Relaxed structures: Fm-3m CsF(100) on Pm-3m CsAu(100)

2 cells of CsF(100) on 2 of CsAu(100), with [010] along [011]; the film is strained by +0.1% and +0.1% in the plane and +0.2% along its normal. The learned potential PET-MAD placed the film on the substrate, for up to three pairs of terminations. DFT then relaxed up to 6 Å on each side of the interface, with the rest of the substrate held and the rest of the film rigid, and the same atoms of each slab alone.

The interface (12 Au, 26 Cs and 14 F atoms), relaxed in r2SCAN+rVV10:
52
Lattice="4.2097 4.2097 0 -4.2097 4.2097 0 0 0 60.48" pbc="T T F"
Cs -4.191 4.191 7.569
Au -2.093 2.095 9.44
Au 2.098 2.116 9.439
Cs 0.002 4.21 11.371
Cs -4.203 4.207 11.56
Au -2.105 2.105 13.528
Au 2.105 2.105 13.528
Cs 0 0 15.633
Cs 0 4.21 15.633
Au -2.105 2.105 17.738
Au 2.105 2.105 17.738
Cs 0 0 19.843
Cs 0 4.21 19.843
Au -2.105 2.105 21.948
Au 2.105 2.105 21.948
Cs 0 0 24.052
Cs 0 4.21 24.052
Au -2.105 2.105 26.157
Au 2.105 2.105 26.157
Cs 0.004 4.213 28.147
Cs 4.206 4.21 28.393
Au -2.092 2.126 30.358
Au -2.107 6.304 30.357
Cs 0.024 4.224 32.02
Cs -2.075 2.138 34.82
Cs 2.139 2.139 34.826
F 0.032 4.242 34.909
F 0.033 0.037 35.039
F -2.072 2.136 37.802
Cs 0.034 4.24 37.846
F -2.069 6.347 37.805
Cs -4.175 4.243 37.872
Cs -2.067 2.137 40.822
F -4.171 4.242 40.822
F 0.038 4.242 40.822
Cs -2.067 6.347 40.822
F -2.067 2.137 43.805
Cs -4.171 4.242 43.805
Cs 0.038 4.242 43.805
F -2.067 6.347 43.805
Cs -2.067 2.137 46.787
F -4.171 4.242 46.787
F 0.038 4.242 46.787
Cs -2.067 6.347 46.787
F -2.068 2.145 49.846
F 2.141 2.145 49.846
Cs -4.164 4.25 49.778
Cs 0.045 4.25 49.778
F -4.176 4.242 52.683
F 0.034 4.242 52.683
Cs -2.069 2.138 52.792
Cs -2.069 6.348 52.792

The strained slab of Fm-3m CsF(100) alone (14 Cs and 14 F atoms), relaxed in r2SCAN+rVV10:
28
Lattice="4.2097 4.2097 0 -4.2097 4.2097 0 0 0 32" pbc="T T F"
Cs -2.057 2.146 7.004
Cs -2.06 6.352 7.001
F 0.04 0.04 7.112
F 0.044 4.25 7.116
F -2.06 2.149 9.959
Cs -4.17 4.239 10.027
Cs 0.053 4.244 10.033
F -2.067 6.341 9.958
Cs -2.056 2.135 13.029
F -4.16 4.24 13.029
F 0.049 4.24 13.029
Cs -2.056 6.345 13.029
F -2.056 2.135 16.012
Cs -4.16 4.24 16.012
Cs 0.049 4.24 16.012
F -2.056 6.345 16.012
Cs -2.056 2.135 18.994
F -4.16 4.24 18.994
F 0.049 4.24 18.994
Cs -2.056 6.345 18.994
Cs -4.153 4.248 21.985
Cs 0.056 4.248 21.985
F -2.057 2.143 22.053
F -2.057 6.353 22.053
F -4.165 4.24 24.89
F 0.044 4.24 24.89
Cs -2.058 2.137 24.999
Cs -2.058 6.346 24.999

The interface (12 Au, 26 Cs and 14 F atoms), relaxed in r2SCAN+rVV10:
52
Lattice="4.2097 4.2097 0 -4.2097 4.2097 0 0 0 60.48" pbc="T T F"
Au 2.094 2.104 7.559
Cs 0.005 4.213 9.265
Cs -0.001 8.416 9.269
Au 2.099 6.317 11.339
Au 2.099 2.103 11.44
Cs 0 0 13.463
Cs 0 4.21 13.463
Au -2.105 2.105 15.568
Au 2.105 2.105 15.568
Cs 0 0 17.672
Cs 0 4.21 17.672
Au -2.105 2.105 19.777
Au 2.105 2.105 19.777
Cs 0 0 21.882
Cs 0 4.21 21.882
Au -2.105 2.105 23.987
Au 2.105 2.105 23.987
Cs 0 0 26.092
Cs 0 4.21 26.092
Au -2.092 6.313 28.234
Au 2.073 6.329 28.16
Cs -0.04 0.056 30.303
Cs -0.01 4.183 30.309
Au 1.995 6.36 32.016
F 0.816 2.288 34.911
Cs -1.32 4.369 34.937
Cs 2.887 4.408 34.99
F 0.74 6.502 35.077
Cs 0.77 2.275 37.906
F -1.348 4.367 37.875
F 2.861 4.394 37.909
Cs 0.749 6.482 37.964
F 0.756 2.283 40.905
Cs -1.349 4.388 40.905
Cs 2.861 4.388 40.905
F 0.756 6.493 40.905
Cs 0.756 2.283 43.888
F -1.349 4.388 43.888
F 2.861 4.388 43.888
Cs 0.756 6.493 43.888
F 0.756 2.283 46.87
Cs -1.349 4.388 46.87
Cs 2.861 4.388 46.87
F 0.756 6.493 46.87
Cs 0.763 2.291 49.861
F -1.351 4.396 49.929
F 2.859 4.396 49.929
Cs 0.763 6.501 49.861
F 0.751 2.283 52.765
F 0.751 6.493 52.765
Cs -1.352 4.389 52.875
Cs 2.858 4.389 52.875
